Relaxed structures: In0.6875Ga0.3125As/Al0.5Ga0.5As0.4375Sb0.5625 on In0.25Ga0.75As(001)

Each layer is strained to the substrate's lattice, and an alloy is one quasirandom cell.

Bulk Al0.5Ga0.5As0.4375Sb0.5625, strained in its (001) plane (8 Al, 7 As, 8 Ga and 9 Sb atoms), relaxed in r2SCAN+rVV10:
32
Lattice="8.1459 0 0 0 8.1459 0 0 0 12.1517" pbc="T T T"
Ga 4.08 0.001 0.749
Ga 4.156 4.068 0.652
Ga 8.033 4.087 0.829
Al 0.007 8.128 0.965
Sb 2.073 4.084 2.248
As 6.04 4.099 2.231
As 6.054 8.123 2.248
As 2.102 8.121 2.253
Al 6.08 2.044 3.576
Ga 2.061 1.928 3.711
Al 5.999 6.109 3.684
Al 2.163 6.222 3.801
Sb 8.107 1.992 5.244
Sb 4.11 2.01 5.269
As 4.12 6.149 5.268
Sb 8.118 6.148 5.256
Ga 4.072 4.164 6.709
Al 0.009 4.067 6.826
Al 4.179 8.049 6.821
Al 8.022 8.144 6.954
Sb 2.095 4.089 8.395
Sb 6.06 4.083 8.379
Sb 2.078 8.132 8.397
As 6.047 8.132 8.394
Ga 6.007 1.94 9.883
Al 6.002 6.219 9.903
Ga 2.154 2.036 9.992
Ga 2.137 6.111 10.016
As 4.116 2.004 11.441
Sb 8.12 1.999 11.443
As 4.109 6.14 11.45
Sb 8.118 6.147 11.44

A superlattice of the two layers (12 Al, 35 As, 18 Ga, 18 In and 13 Sb atoms), relaxed in r2SCAN:
96
Lattice="8.1459 0 0 0 8.1459 0 0 0 36.6737" pbc="T T T"
In 0.017 4.07 0.71
In 4.063 4.169 0.657
Ga 4.096 8.083 0.695
In 8.13 0 0.803
As 2.174 8.127 2.226
As 2.057 4.09 2.287
As 6.097 4.072 2.255
As 5.974 8.137 2.253
In 2.105 2.03 3.859
In 6.047 2.045 3.867
In 2.081 6.116 3.891
In 6.075 6.094 3.852
As 0.003 2.025 5.397
As 8.13 6.12 5.406
As 4.101 6.007 5.529
As 4.074 2.141 5.565
Ga 4.094 4.095 7.04
In 8.121 4.078 7.008
In 4.096 8.13 7.016
In 8.114 8.141 7.01
As 2.134 4.166 8.487
As 6.007 4.068 8.583
As 2.033 8.054 8.559
As 6.104 0.006 8.654
Ga 6.063 2.041 10.018
In 2.07 2.051 10.004
Ga 2.073 6.1 9.988
Ga 6.075 6.104 10.003
As 0.006 6.075 11.32
As 8.046 2.067 11.416
As 4.159 1.955 11.547
As 4.069 6.181 11.452
In 8.139 8.118 12.936
In 4.092 4.092 13.027
In 8.12 4.099 13.009
Ga 4.083 8.121 12.976
As 2.121 8.144 14.451
As 6.025 8.118 14.452
As 2.026 4.065 14.586
As 6.114 4.083 14.634
In 2.038 1.997 16.144
In 6.107 1.968 16.124
In 2.051 6.139 16.127
In 6.091 6.163 16.152
As -0.001 6.153 17.736
As 4.085 2.003 17.753
As 8.133 1.993 17.77
As 4.069 6.129 17.766
Ga 4.129 4.063 19.087
Ga 8.075 4.095 19.076
Ga 4.07 8.144 19.167
Al 8.145 8.123 19.182
As 6.099 4.1 20.537
Sb 2.032 4.082 20.621
As 2.044 8.113 20.576
As 6.1 8.119 20.564
Al 6.114 2.043 21.883
Ga 2.024 1.907 22.043
Al 6.034 6.107 21.996
Al 2.136 6.233 22.136
Sb 4.114 2.008 23.547
Sb 8.096 1.985 23.592
As 4.128 6.154 23.555
Sb 8.114 6.15 23.604
Ga 4.075 4.164 24.993
Al 4.178 8.054 25.115
Al 0.011 4.064 25.151
Al 8.011 8.142 25.29
Sb 2.107 4.089 26.694
Sb 6.053 4.081 26.676
Sb 2.08 8.135 26.702
As 6.033 8.131 26.704
Ga 6.01 1.944 28.183
Al 6.004 6.212 28.199
Ga 2.157 2.041 28.294
Ga 2.14 6.109 28.314
As 4.121 2.008 29.731
Sb 8.12 2.012 29.748
As 4.114 6.139 29.735
Sb 8.117 6.139 29.741
Ga 4.163 4.072 31.085
Ga 4.083 0.001 31.174
Ga 8.022 4.091 31.307
Al 0.007 8.13 31.402
Sb 2.099 4.091 32.681
As 6.011 4.107 32.703
As 2.112 8.119 32.67
As 6.047 8.125 32.673
Al 6.054 2.026 34.022
Ga 2.092 1.926 34.121
Al 5.97 6.14 34.143
Al 2.198 6.23 34.226
Sb 8.126 2 35.594
Sb 8.138 6.144 35.604
Sb 4.097 1.949 35.737
As 4.106 6.234 35.744
